Relaxed surfaces of LaPdCuSi2 (I-4m2)

Miller indices refer to the conventional cell with roughly a = 4.2 Å, c = 10.1 Å. A slab's termination, or an adsorbate's site, needn't be the most stable one. Unless it was free, the lattice is the bulk crystal's, which may come from another functional.

A (102) slab (7 Cu, 7 La, 7 Pd and 14 Si atoms), relaxed in r2SCAN with the first 12 atoms held:
35
Lattice="4.2253 0 0 0 13.041 0 0 0 26.9035" pbc="T T F"
Si 2.113 9.859 11.825
Si 0 0.119 11.86
Pd 0 4.305 12.647
La 0 7.565 12.647
Cu 0 10.825 12.647
Si 0 1.97 13.435
Si 2.113 5.271 13.469
Cu 2.113 2.936 14.256
Pd 2.113 9.456 14.256
La 2.113 12.716 14.256
Si 2.113 7.121 15.044
Si 0 10.422 15.078
Pd 2.113 1.96 8.129
La 2.113 5.38 8.074
Si 0 3.064 8.428
Si 2.113 12.672 8.771
Cu 0 0.639 9.141
La 0 10.411 9.444
Pd 0 7.02 9.647
Si 2.113 8.108 10.119
Si 0 4.67 10.234
La 2.113 2.418 11.035
Cu 2.113 5.685 11.065
Pd 2.113 12.166 11.165
Cu 0 8.118 15.701
La 0 4.794 15.8
Pd 0 1.52 15.948
Si 2.113 2.542 16.638
Si 0 12.184 16.769
Cu 2.113 0.2 17.108
La 2.113 9.91 17.446
Pd 2.113 6.632 17.571
Si 0 7.631 18.039
Si 2.113 4.283 18.249
Cu 0 5.298 18.643
